Relaxed structures from a DFT study of Ti(HN(CH3)2)(N(CH3)2)2(NH2)Cp adsorbed on N/Ti-terminated TiN(100)

They can include metastable forms and reference structures, such as a clean host or a free molecule. Learned potentials proposed many of the starting structures, and made any amorphous part.

A slab (C11H26N64Ti61, net moment 1 μB), relaxed in rev-vdW-DF2 with the first 60 atoms held:
162
Lattice="12.3329 0 0 -5.8037 10.882 0 0 0 27.5" pbc="T T F"
N 0.01 0 6
Ti 7.627 0.363 6
N 2.912 0.726 6
Ti 10.529 1.088 6
N 5.814 1.451 6
Ti 1.098 1.814 6
N 8.716 2.176 6
Ti 4 2.539 6
N -0.715 2.902 6
Ti 6.902 3.265 6
N 2.186 3.627 6
Ti 9.804 3.99 6
N 5.088 4.353 6
Ti 0.373 4.715 6
N 7.99 5.078 6
Ti 3.275 5.441 6
N -1.441 5.804 6
Ti 6.177 6.167 6
N 1.461 6.529 6
Ti -3.255 6.892 6
N 4.363 7.255 6
Ti -0.353 7.617 6
N 7.265 7.98 6
Ti 2.549 8.343 6
N -2.166 8.706 6
Ti 5.451 9.068 6
N 0.736 9.431 6
Ti -3.98 9.794 6
N 3.637 10.156 6
Ti -1.078 10.519 6
Ti 0.01 0 8.115
N 7.627 0.363 8.115
Ti 2.912 0.726 8.115
N 10.529 1.088 8.115
Ti 5.814 1.451 8.115
N 1.098 1.814 8.115
Ti 8.716 2.176 8.115
N 4 2.539 8.115
Ti -0.715 2.902 8.115
N 6.902 3.265 8.115
Ti 2.186 3.627 8.115
N 9.804 3.99 8.115
Ti 5.088 4.353 8.115
N 0.373 4.715 8.115
Ti 7.99 5.078 8.115
N 3.275 5.441 8.115
Ti -1.441 5.804 8.115
N 6.177 6.167 8.115
Ti 1.461 6.529 8.115
N -3.255 6.892 8.115
Ti 4.363 7.255 8.115
N -0.353 7.617 8.115
Ti 7.265 7.98 8.115
N 2.549 8.343 8.115
Ti -2.166 8.706 8.115
N 5.451 9.068 8.115
Ti 0.736 9.431 8.115
N -3.98 9.794 8.115
Ti 3.637 10.156 8.115
N -1.078 10.519 8.115
Ti 7.629 0.327 10.235
N 2.916 0.722 10.244
Ti 10.516 1.066 10.216
N 5.818 1.447 10.243
Ti 1.1 1.815 10.213
N 8.711 2.17 10.239
Ti 4.001 2.538 10.223
N -0.719 2.897 10.243
Ti 6.898 3.265 10.223
N 2.191 3.634 10.237
Ti 9.804 3.992 10.212
N 5.087 4.356 10.248
Ti 0.376 4.721 10.213
N 7.985 5.081 10.244
Ti 3.285 5.469 10.242
N -1.438 5.811 10.238
Ti 6.159 6.179 10.238
N 1.465 6.538 10.232
Ti -3.257 6.894 10.223
Ti -0.334 7.64 10.241
N 7.259 7.982 10.243
N -2.163 8.706 10.248
Ti 5.418 9.053 10.236
Ti -3.978 9.79 10.225
N 3.635 10.153 10.244
Ti -1.06 10.509 10.236
N -5.797 10.875 10.24
N 4.357 7.258 10.278
Ti 2.556 8.355 10.264
N 0.741 9.428 10.276
Ti 0.018 0.009 12.221
Ti 2.908 0.724 12.234
Ti 5.809 1.454 12.24
Ti 8.719 2.188 12.22
Ti -0.716 2.903 12.226
Ti 2.187 3.609 12.22
Ti 5.09 4.352 12.243
Ti 7.991 5.075 12.234
Ti -1.459 5.796 12.22
Ti 1.448 6.519 12.234
Ti 7.268 7.978 12.241
Ti -2.163 8.706 12.245
N 7.629 0.383 12.348
N 5.464 9.079 12.35
N 10.54 1.107 12.353
N 1.097 1.814 12.392
N 3.998 2.537 12.396
N 6.903 3.266 12.397
N 9.804 3.99 12.391
N 0.366 4.703 12.355
N 3.271 5.426 12.384
N 6.179 6.161 12.383
N -3.256 6.889 12.396
Ti 4.354 7.272 12.419
N -0.362 7.604 12.387
N 2.541 8.329 12.411
Ti 0.76 9.438 12.419
N -3.98 9.796 12.397
Ti 3.633 10.152 12.365
N -1.083 10.521 12.378
H 2.085 5.864 14.307
H 0.318 6.222 14.493
N 3.672 10.253 14.512
H 5.551 0.577 14.635
H 6.589 7.38 14.603
H 9.097 0.3 14.727
H 4.67 10.347 14.722
H 7.312 0.774 14.848
N 4.465 7.41 14.841
H 5.895 9.009 14.801
H -1.302 9.497 14.843
N 0.827 9.623 14.805
H 5.442 5.513 14.965
C 1.219 5.835 14.99
H -0.462 7.939 14.967
C 6.454 0.159 15.143
H 3.684 5.423 15.089
C 5.797 7.969 15.125
H 1.026 4.771 15.227
C -0.411 8.987 15.274
C 4.548 6.037 15.368
Ti 2.768 8.779 15.694
H 6.269 0.31 16.227
N 1.505 6.655 16.168
H 6.064 7.911 16.198
H -0.528 9.05 16.376
H 4.66 6.014 16.475
H 2.357 6.283 16.6
H -0.556 6.634 16.628
H 5.085 10.352 16.95
H 8.417 0.554 17.049
C 0.4 6.463 17.136
C 4.183 9.859 17.3
C 2.88 10.425 17.344
H 0.394 5.431 17.528
C 4.101 8.539 17.799
H 4.921 7.834 17.894
C 1.992 9.441 17.858
H 0.469 7.166 17.972
H 0.924 9.564 18.017
C 2.763 8.287 18.153
H 2.403 7.361 18.591

A slab (C11H26N64Ti61, net moment 0.6 μB), relaxed in rev-vdW-DF2 with the first 60 atoms held:
162
Lattice="12.3329 0 0 -5.8037 10.882 0 0 0 27.5" pbc="T T F"
N 0.01 0 6
Ti 7.627 0.363 6
N 2.912 0.726 6
Ti 10.529 1.088 6
N 5.814 1.451 6
Ti 1.098 1.814 6
N 8.716 2.176 6
Ti 4 2.539 6
N -0.715 2.902 6
Ti 6.902 3.265 6
N 2.186 3.627 6
Ti 9.804 3.99 6
N 5.088 4.353 6
Ti 0.373 4.715 6
N 7.99 5.078 6
Ti 3.275 5.441 6
N -1.441 5.804 6
Ti 6.177 6.167 6
N 1.461 6.529 6
Ti -3.255 6.892 6
N 4.363 7.255 6
Ti -0.353 7.617 6
N 7.265 7.98 6
Ti 2.549 8.343 6
N -2.166 8.706 6
Ti 5.451 9.068 6
N 0.736 9.431 6
Ti -3.98 9.794 6
N 3.637 10.156 6
Ti -1.078 10.519 6
Ti 0.01 0 8.115
N 7.627 0.363 8.115
Ti 2.912 0.726 8.115
N 10.529 1.088 8.115
Ti 5.814 1.451 8.115
N 1.098 1.814 8.115
Ti 8.716 2.176 8.115
N 4 2.539 8.115
Ti -0.715 2.902 8.115
N 6.902 3.265 8.115
Ti 2.186 3.627 8.115
N 9.804 3.99 8.115
Ti 5.088 4.353 8.115
N 0.373 4.715 8.115
Ti 7.99 5.078 8.115
N 3.275 5.441 8.115
Ti -1.441 5.804 8.115
N 6.177 6.167 8.115
Ti 1.461 6.529 8.115
N -3.255 6.892 8.115
Ti 4.363 7.255 8.115
N -0.353 7.617 8.115
Ti 7.265 7.98 8.115
N 2.549 8.343 8.115
Ti -2.166 8.706 8.115
N 5.451 9.068 8.115
Ti 0.736 9.431 8.115
N -3.98 9.794 8.115
Ti 3.637 10.156 8.115
N -1.078 10.519 8.115
Ti 7.626 0.365 10.222
N 2.91 0.722 10.244
Ti 10.529 1.088 10.227
N 5.809 1.446 10.249
Ti 1.095 1.811 10.225
N 8.715 2.177 10.246
Ti 4.002 2.543 10.216
N -0.715 2.901 10.247
Ti 6.903 3.266 10.221
N 2.188 3.627 10.246
Ti 9.805 3.989 10.227
N 5.093 4.356 10.245
Ti 0.376 4.714 10.224
N 7.994 5.085 10.244
Ti 3.279 5.442 10.225
N -1.443 5.805 10.249
Ti 6.182 6.178 10.23
Ti -3.253 6.918 10.244
N 4.363 7.256 10.249
Ti -0.371 7.627 10.236
N 7.264 7.981 10.238
Ti 2.551 8.342 10.228
Ti 5.459 9.065 10.218
N 0.735 9.43 10.249
Ti -3.97 9.77 10.232
N 3.638 10.156 10.246
Ti -1.09 10.495 10.232
N -5.791 10.879 10.25
N 1.459 6.532 10.251
N -2.167 8.704 10.259
Ti 2.913 0.737 12.227
Ti 5.816 1.457 12.239
Ti 8.716 2.172 12.239
Ti -0.711 2.896 12.242
Ti 2.187 3.627 12.241
Ti 5.086 4.353 12.236
Ti 7.99 5.075 12.238
Ti -1.434 5.799 12.243
Ti 1.47 6.527 12.242
Ti 0.738 9.433 12.241
Ti 3.641 10.155 12.242
Ti 4.368 7.262 12.255
Ti 7.24 7.989 12.286
N 5.439 9.077 12.331
N -3.975 9.807 12.334
Ti -5.799 10.875 12.259
N 7.626 0.364 12.395
N 10.527 1.088 12.396
N 1.101 1.814 12.401
N 4.001 2.541 12.391
N 6.903 3.263 12.395
N 9.807 3.985 12.389
N 0.375 4.714 12.397
N 3.276 5.44 12.4
N 6.174 6.155 12.368
N -3.257 6.875 12.385
N -0.341 7.61 12.392
N 2.55 8.345 12.397
Ti -2.189 8.696 12.39
N -1.071 10.535 12.38
H 7.931 7.505 14.42
N -2.123 8.791 14.65
H 8.628 4.707 14.757
C 7.127 8.146 14.816
H -1.192 8.365 14.779
H -1.934 9.798 14.759
H -4.312 10.22 14.82
H -1.349 5.237 14.906
C 7.193 9.559 15.074
H 5.465 6.677 15.156
C 5.828 7.704 15.206
C 5.948 9.96 15.594
C 5.11 8.817 15.678
C 8.466 5.142 15.771
H 7.448 5.55 15.815
H 11.477 0.096 15.87
C -1.532 5.62 15.936
H 4.076 8.807 16.023
N -2.876 6.156 16.074
H -0.774 6.386 16.154
Ti -3.16 8.039 16.326
H 8.53 4.286 16.476
H -1.36 4.759 16.616
H -1.875 10.476 17.049
H 6.646 8.36 17.246
H -0.277 9.896 17.58
N -1.841 8.458 17.684
N 7.5 8.26 17.823
C -1.367 9.824 17.781
H 7.132 6.19 18.033
H -4.599 10.351 18.009
H -1.613 6.581 18.601
H -0.145 7.601 18.631
C 7.335 7.061 18.666
C -1.253 7.615 18.701
C -4.714 9.471 18.655
H -1.542 10.261 18.787
H 8.259 6.879 19.232
H -3.833 9.381 19.303
H 6.721 9.613 19.283
H 6.501 7.188 19.38
H -1.498 7.967 19.727

A slab (C11H26N64Ti61, net moment 0.9 μB), relaxed in rev-vdW-DF2 with the first 60 atoms held:
162
Lattice="12.3329 0 0 -5.8037 10.882 0 0 0 27.5" pbc="T T F"
N 0.01 0 6
Ti 7.627 0.363 6
N 2.912 0.726 6
Ti 10.529 1.088 6
N 5.814 1.451 6
Ti 1.098 1.814 6
N 8.716 2.176 6
Ti 4 2.539 6
N -0.715 2.902 6
Ti 6.902 3.265 6
N 2.186 3.627 6
Ti 9.804 3.99 6
N 5.088 4.353 6
Ti 0.373 4.715 6
N 7.99 5.078 6
Ti 3.275 5.441 6
N -1.441 5.804 6
Ti 6.177 6.167 6
N 1.461 6.529 6
Ti -3.255 6.892 6
N 4.363 7.255 6
Ti -0.353 7.617 6
N 7.265 7.98 6
Ti 2.549 8.343 6
N -2.166 8.706 6
Ti 5.451 9.068 6
N 0.736 9.431 6
Ti -3.98 9.794 6
N 3.637 10.156 6
Ti -1.078 10.519 6
Ti 0.01 0 8.115
N 7.627 0.363 8.115
Ti 2.912 0.726 8.115
N 10.529 1.088 8.115
Ti 5.814 1.451 8.115
N 1.098 1.814 8.115
Ti 8.716 2.176 8.115
N 4 2.539 8.115
Ti -0.715 2.902 8.115
N 6.902 3.265 8.115
Ti 2.186 3.627 8.115
N 9.804 3.99 8.115
Ti 5.088 4.353 8.115
N 0.373 4.715 8.115
Ti 7.99 5.078 8.115
N 3.275 5.441 8.115
Ti -1.441 5.804 8.115
N 6.177 6.167 8.115
Ti 1.461 6.529 8.115
N -3.255 6.892 8.115
Ti 4.363 7.255 8.115
N -0.353 7.617 8.115
Ti 7.265 7.98 8.115
N 2.549 8.343 8.115
Ti -2.166 8.706 8.115
N 5.451 9.068 8.115
Ti 0.736 9.431 8.115
N -3.98 9.794 8.115
Ti 3.637 10.156 8.115
N -1.078 10.519 8.115
Ti 7.629 0.368 10.219
N 2.91 0.72 10.246
Ti 10.525 1.089 10.22
N 5.813 1.449 10.248
Ti 1.098 1.812 10.222
N 8.718 2.185 10.249
Ti 4.003 2.538 10.218
N -0.718 2.905 10.246
Ti 6.909 3.275 10.227
N 2.185 3.627 10.243
Ti 9.804 4.014 10.248
N 5.09 4.353 10.245
Ti 0.363 4.726 10.227
N 7.994 5.086 10.245
Ti 3.275 5.44 10.227
Ti 6.186 6.168 10.213
N 1.458 6.532 10.239
Ti -3.237 6.898 10.244
N 4.362 7.253 10.245
Ti -0.379 7.611 10.242
N 7.267 7.976 10.242
Ti 2.546 8.34 10.224
Ti 5.454 9.065 10.228
N 0.732 9.429 10.245
Ti -3.969 9.77 10.242
N 3.636 10.156 10.246
Ti -1.09 10.502 10.227
N -1.44 5.804 10.266
N -2.167 8.703 10.256
N -5.791 10.877 10.251
Ti 0.007 0 12.241
Ti 2.911 0.727 12.236
Ti 5.815 1.459 12.236
Ti 8.716 2.178 12.241
Ti -0.717 2.897 12.238
Ti 2.193 3.621 12.231
Ti 5.086 4.356 12.245
Ti 1.469 6.531 12.239
Ti 4.362 7.251 12.243
Ti 0.743 9.439 12.231
Ti 3.637 10.154 12.239
Ti 7.97 5.083 12.284
N 6.151 6.158 12.304
N -3.241 6.897 12.32
Ti 7.244 7.965 12.274
N 7.629 0.366 12.393
N 10.528 1.087 12.397
N 1.097 1.813 12.396
N 3.999 2.536 12.393
N 6.897 3.261 12.386
N 9.803 3.985 12.402
N 0.38 4.702 12.354
N 3.273 5.437 12.398
Ti -1.423 5.808 12.359
N -0.335 7.626 12.374
N 2.549 8.347 12.397
Ti -2.164 8.695 12.372
N 5.444 9.067 12.392
N -3.992 9.802 12.394
N -1.069 10.533 12.377
H 8.891 5.515 14.38
H 0.967 5.59 14.487
H 7.969 8.126 14.455
N -2.194 8.781 14.649
H -2.923 9.501 14.748
H -0.524 3.763 14.845
C 7.927 5.866 14.762
C 7.449 7.228 14.798
H 0.427 7.277 14.83
H -1.316 9.279 14.847
N -1.115 5.809 14.893
C 0.287 6.222 15.1
H 10.078 4.029 15.186
C 6.923 5.048 15.338
H 6.973 3.964 15.441
C -1.246 4.427 15.369
C 6.169 7.213 15.399
H 5.538 8.087 15.56
C 5.845 5.875 15.722
Ti -2.364 7.139 15.894
H 0.615 6.087 16.146
H 4.91 5.536 16.166
H -1.013 4.326 16.453
H -1.629 9.902 16.94
H 7.615 6.451 17.019
N -1.191 7.857 17.281
N 8.49 6.65 17.533
H 0.045 9.578 17.474
H 8.962 4.595 17.618
C -1.015 9.265 17.592
H -4.36 8.677 17.8
H -0.551 5.981 18.025
C -0.455 7.057 18.239
H 0.629 7.299 18.227
C 8.801 5.435 18.307
C -4.112 7.8 18.413
H -1.294 9.495 18.643
H -2.629 5.592 18.909
H 7.968 5.174 18.984
H -3.222 8.024 19.013
H 7.369 7.593 19.086
H -0.801 7.227 19.284

A slab (C11H26N64Ti61, net moment 0.6 μB), relaxed in rev-vdW-DF2 with the first 60 atoms held:
162
Lattice="12.3329 0 0 -5.8037 10.882 0 0 0 27.5" pbc="T T F"
N 0.01 0 6
Ti 7.627 0.363 6
N 2.912 0.726 6
Ti 10.529 1.088 6
N 5.814 1.451 6
Ti 1.098 1.814 6
N 8.716 2.176 6
Ti 4 2.539 6
N -0.715 2.902 6
Ti 6.902 3.265 6
N 2.186 3.627 6
Ti 9.804 3.99 6
N 5.088 4.353 6
Ti 0.373 4.715 6
N 7.99 5.078 6
Ti 3.275 5.441 6
N -1.441 5.804 6
Ti 6.177 6.167 6
N 1.461 6.529 6
Ti -3.255 6.892 6
N 4.363 7.255 6
Ti -0.353 7.617 6
N 7.265 7.98 6
Ti 2.549 8.343 6
N -2.166 8.706 6
Ti 5.451 9.068 6
N 0.736 9.431 6
Ti -3.98 9.794 6
N 3.637 10.156 6
Ti -1.078 10.519 6
Ti 0.01 0 8.115
N 7.627 0.363 8.115
Ti 2.912 0.726 8.115
N 10.529 1.088 8.115
Ti 5.814 1.451 8.115
N 1.098 1.814 8.115
Ti 8.716 2.176 8.115
N 4 2.539 8.115
Ti -0.715 2.902 8.115
N 6.902 3.265 8.115
Ti 2.186 3.627 8.115
N 9.804 3.99 8.115
Ti 5.088 4.353 8.115
N 0.373 4.715 8.115
Ti 7.99 5.078 8.115
N 3.275 5.441 8.115
Ti -1.441 5.804 8.115
N 6.177 6.167 8.115
Ti 1.461 6.529 8.115
N -3.255 6.892 8.115
Ti 4.363 7.255 8.115
N -0.353 7.617 8.115
Ti 7.265 7.98 8.115
N 2.549 8.343 8.115
Ti -2.166 8.706 8.115
N 5.451 9.068 8.115
Ti 0.736 9.431 8.115
N -3.98 9.794 8.115
Ti 3.637 10.156 8.115
N -1.078 10.519 8.115
Ti 7.626 0.363 10.221
N 2.914 0.731 10.24
Ti 10.531 1.088 10.221
N 5.814 1.455 10.244
Ti 1.102 1.819 10.221
N 8.711 2.178 10.246
Ti 4.009 2.56 10.223
N -0.715 2.902 10.245
Ti 6.886 3.281 10.244
N 2.191 3.636 10.234
Ti 9.801 3.991 10.226
Ti 0.377 4.711 10.223
N 7.984 5.079 10.241
Ti 3.305 5.451 10.244
N -1.441 5.804 10.246
N 1.466 6.528 10.245
Ti -3.263 6.886 10.23
Ti -0.355 7.621 10.219
N 7.261 7.973 10.231
Ti 2.571 8.332 10.233
N -2.168 8.705 10.243
Ti 5.441 9.041 10.234
N 0.741 9.429 10.248
Ti -3.982 9.79 10.218
Ti -1.078 10.523 10.22
N -5.796 10.877 10.241
N 5.088 4.354 10.277
Ti 6.154 6.158 10.252
N 4.365 7.251 10.265
N 3.639 10.154 10.25
Ti 0.01 0.015 12.226
Ti 2.911 0.715 12.224
Ti 5.816 1.452 12.24
Ti 8.72 2.168 12.236
Ti -0.716 2.905 12.239
Ti 2.176 3.622 12.237
Ti -1.438 5.804 12.238
Ti 1.454 6.537 12.229
Ti 7.274 7.991 12.227
Ti -2.158 8.707 12.232
Ti 0.733 9.436 12.239
Ti 3.633 10.154 12.241
N 3.997 2.524 12.323
Ti 7.989 5.068 12.251
N 7.63 0.362 12.397
N 10.53 1.089 12.394
N 1.098 1.81 12.394
N 6.904 3.255 12.394
N 9.809 3.987 12.391
Ti 5.068 4.355 12.398
N 0.37 4.719 12.397
N 3.258 5.441 12.359
N 6.196 6.165 12.383
N -3.246 6.897 12.391
Ti 4.389 7.236 12.403
N -0.353 7.62 12.392
N 2.54 8.348 12.395
N 5.455 9.081 12.381
N -3.979 9.798 12.38
N -1.079 10.519 12.396
H 2.87 3.03 14.321
H 7.597 6.06 14.523
H 6.4 8.823 14.487
H 8.256 4.38 14.567
H 4.819 2.021 14.662
H 2.579 4.765 14.741
H 3.396 6.808 14.729
N 4.387 7.08 14.66
H -4.28 8.121 14.684
N 4.615 4.131 14.862
H 6.344 2.903 14.996
C 3.177 3.876 14.983
H 4.372 8.059 14.979
C 5.274 2.866 15.226
C 8.012 5.281 15.185
C 7.237 8.672 15.185
H -4.682 9.663 15.453
H 8.993 5.647 15.561
H 2.887 3.524 15.993
Ti 5.319 5.807 16.119
N 7.079 4.947 16.229
H 5.155 2.609 16.299
N 6.783 7.909 16.354
H 8.039 3.081 16.522
H -3.6 7.294 16.841
H 6.031 8.448 16.793
H 2.369 5.414 16.886
C 7.64 3.94 17.101
C 7.883 7.787 17.328
C 3.286 5.681 17.399
H 3.2 7.912 17.372
H 8.492 4.343 17.692
C 3.712 7.001 17.675
H -4.109 8.777 17.685
H 6.893 3.543 17.8
H 4.183 3.693 17.935
C 4.241 4.778 17.949
H 7.578 7.174 18.182
C 4.924 6.922 18.389
C 5.261 5.556 18.551
H 5.499 7.763 18.768
H 6.141 5.178 19.063
